Relaxed structures from a DFT study of these cases:
- Ga in place of one Al atom in the top plane of the Al/Rh-terminated RhAl(110) surface
- Ga in place of one Al atom 2.2 Å below the Al/Rh-terminated RhAl(110) surface
- Ga in place of one Al atom 4.3 Å below the Al/Rh-terminated RhAl(110) surface

They can include metastable forms, forms that only their symmetry keeps from distorting, and reference structures, such as a clean host or a free molecule. Many lattices were held, and may come from another functional. Learned potentials proposed many of the starting structures, and made any amorphous part.

A slab (35 Al, 1 Ga and 36 Rh atoms), relaxed in rev-vdW-DF2 with the first 24 atoms held:
72
Lattice="8.9631 0 0 -2.9877 8.4505 0 0 0 24.1" pbc="T T F"
Rh 4.482 0 5.5
Al 1.992 0.704 5.5
Rh -0.498 1.408 5.5
Al 5.975 2.113 5.5
Rh 3.486 2.817 5.5
Al 0.996 3.521 5.5
Rh -1.494 4.225 5.5
Al 4.979 4.929 5.5
Rh 2.49 5.634 5.5
Al 0 6.338 5.5
Rh -2.49 7.042 5.5
Al 3.984 7.746 5.5
Al 0 0 7.613
Rh 6.473 0.704 7.613
Al 3.984 1.408 7.613
Rh 1.494 2.113 7.613
Al -0.996 2.817 7.613
Rh 5.477 3.521 7.613
Al 2.988 4.225 7.613
Rh 0.498 4.929 7.613
Al -1.992 5.634 7.613
Rh 4.482 6.338 7.613
Al 1.992 7.042 7.613
Rh -0.498 7.746 7.613
Rh 4.481 0 9.719
Al 1.992 0.704 9.712
Rh -0.498 1.408 9.717
Al 5.976 2.113 9.712
Rh 3.486 2.817 9.719
Al 0.996 3.522 9.713
Rh -1.493 4.226 9.718
Al 4.979 4.93 9.713
Rh 2.49 5.634 9.721
Al 0.001 6.337 9.713
Rh -2.49 7.042 9.718
Al 3.983 7.746 9.713
Al 8.962 0 11.839
Rh 6.475 0.706 11.815
Al 3.984 1.409 11.84
Rh 1.492 2.112 11.815
Al -0.995 2.817 11.839
Rh 5.48 3.522 11.815
Al 2.989 4.222 11.844
Rh 0.499 4.93 11.82
Al -1.992 5.634 11.84
Rh 4.481 6.338 11.82
Al 1.991 7.046 11.844
Rh -0.5 7.746 11.815
Rh 4.481 0 13.892
Rh -0.498 1.409 13.897
Rh 3.487 2.817 13.892
Rh -1.492 4.226 13.898
Rh 2.49 5.634 13.896
Rh 6.472 7.041 13.898
Al 1.994 0.705 13.966
Al 5.973 2.112 13.966
Al 0.999 3.518 13.969
Al 4.98 4.925 13.97
Al 0 6.342 13.97
Al 3.981 7.75 13.969
Rh 6.47 0.71 15.962
Rh 1.498 2.107 15.962
Rh 5.483 3.517 15.963
Rh 0.501 4.93 15.962
Rh 4.479 6.338 15.961
Rh -0.502 7.751 15.963
Al 8.956 0.003 16.145
Al -0.988 2.815 16.144
Al 2.989 4.227 16.137
Al -1.991 5.634 16.143
Al 1.992 7.041 16.137
Ga 3.984 1.409 16.293

A slab (35 Al, 1 Ga and 36 Rh atoms), relaxed in rev-vdW-DF2 with the first 24 atoms held:
72
Lattice="8.9631 0 0 -2.9877 8.4505 0 0 0 24.1" pbc="T T F"
Rh 4.482 0 5.5
Al 1.992 0.704 5.5
Rh -0.498 1.408 5.5
Al 5.975 2.113 5.5
Rh 3.486 2.817 5.5
Al 0.996 3.521 5.5
Rh -1.494 4.225 5.5
Al 4.979 4.929 5.5
Rh 2.49 5.634 5.5
Al 0 6.338 5.5
Rh -2.49 7.042 5.5
Al 3.984 7.746 5.5
Al 0 0 7.613
Rh 6.473 0.704 7.613
Al 3.984 1.408 7.613
Rh 1.494 2.113 7.613
Al -0.996 2.817 7.613
Rh 5.477 3.521 7.613
Al 2.988 4.225 7.613
Rh 0.498 4.929 7.613
Al -1.992 5.634 7.613
Rh 4.482 6.338 7.613
Al 1.992 7.042 7.613
Rh -0.498 7.746 7.613
Rh 4.482 0 9.718
Al 1.992 0.703 9.714
Rh -0.498 1.409 9.719
Al 5.975 2.113 9.713
Rh 3.485 2.817 9.719
Al 0.996 3.522 9.714
Rh -1.494 4.225 9.718
Al 4.979 4.929 9.713
Rh 2.49 5.634 9.718
Al 0 6.338 9.713
Rh -2.49 7.042 9.718
Al 3.984 7.747 9.713
Al 0 0 11.841
Rh 6.475 0.705 11.818
Al 3.984 1.409 11.842
Rh 1.494 2.113 11.818
Al -0.996 2.816 11.842
Rh 5.476 3.52 11.818
Al 2.988 4.225 11.841
Rh 0.498 4.927 11.816
Al 6.964 5.631 11.836
Rh 4.482 6.338 11.816
Al 1.999 7.045 11.836
Rh -0.498 7.748 11.816
Rh 4.486 0.005 13.897
Rh -0.498 1.408 13.901
Rh 3.486 2.817 13.901
Rh 7.465 4.22 13.897
Rh 2.495 5.632 13.897
Rh 6.469 7.044 13.897
Al 1.988 0.715 13.972
Al 5.975 2.112 13.973
Al 0.999 3.511 13.972
Al 4.978 4.931 13.973
Ga 0 6.338 13.963
Al 3.985 7.745 13.973
Rh 6.477 0.705 15.968
Rh 1.494 2.113 15.971
Rh 5.475 3.521 15.967
Rh 0.499 4.926 15.961
Rh 4.482 6.338 15.969
Rh -0.499 7.75 15.961
Al 3.985 1.406 16.155
Al -0.996 2.82 16.155
Al 2.987 4.228 16.157
Al 6.963 5.631 16.17
Al 2 7.046 16.171
Al -2.986 8.449 16.157

A slab (35 Al, 1 Ga and 36 Rh atoms), relaxed in rev-vdW-DF2 with the first 24 atoms held:
72
Lattice="8.9631 0 0 -2.9877 8.4505 0 0 0 24.1" pbc="T T F"
Rh 4.482 0 5.5
Al 1.992 0.704 5.5
Rh -0.498 1.408 5.5
Al 5.975 2.113 5.5
Rh 3.486 2.817 5.5
Al 0.996 3.521 5.5
Rh -1.494 4.225 5.5
Al 4.979 4.929 5.5
Rh 2.49 5.634 5.5
Al 0 6.338 5.5
Rh -2.49 7.042 5.5
Al 3.984 7.746 5.5
Al 0 0 7.613
Rh 6.473 0.704 7.613
Al 3.984 1.408 7.613
Rh 1.494 2.113 7.613
Al -0.996 2.817 7.613
Rh 5.477 3.521 7.613
Al 2.988 4.225 7.613
Rh 0.498 4.929 7.613
Al -1.992 5.634 7.613
Rh 4.482 6.338 7.613
Al 1.992 7.042 7.613
Rh -0.498 7.746 7.613
Rh 4.482 0 9.719
Al 1.992 0.704 9.714
Rh 8.464 1.408 9.719
Al 5.975 2.112 9.714
Rh 3.486 2.814 9.717
Al 0.99 3.519 9.708
Rh -1.494 4.225 9.719
Al 4.985 4.932 9.708
Rh 2.489 5.636 9.717
Al 0 6.338 9.714
Rh -2.489 7.043 9.719
Al 3.984 7.746 9.714
Al 0 0 11.844
Rh 6.474 0.704 11.82
Al 3.986 1.4 11.843
Rh 1.49 2.108 11.82
Al 7.965 2.817 11.844
Rh 5.482 3.52 11.82
Ga 2.988 4.225 11.841
Rh 0.493 4.93 11.82
Al -1.99 5.633 11.844
Rh 4.486 6.342 11.819
Al 1.989 7.051 11.844
Rh -0.499 7.746 11.82
Rh 4.482 0 13.904
Rh 8.464 1.407 13.903
Rh 3.487 2.814 13.903
Rh -1.494 4.225 13.904
Rh 2.489 5.637 13.903
Rh -2.488 7.043 13.903
Al 1.991 0.704 13.975
Al 5.975 2.113 13.975
Al 0.989 3.518 13.983
Al 4.987 4.932 13.982
Al 0 6.337 13.975
Al 3.984 7.746 13.975
Rh 6.474 0.704 15.968
Rh 1.494 2.112 15.97
Rh 5.479 3.521 15.969
Rh 0.498 4.93 15.97
Rh 4.483 6.339 15.97
Rh -0.497 7.747 15.968
Al 0.001 0 16.157
Al 3.984 1.41 16.153
Al -0.996 2.817 16.159
Al 2.988 4.226 16.156
Al -1.99 5.634 16.159
Al 1.993 7.041 16.153
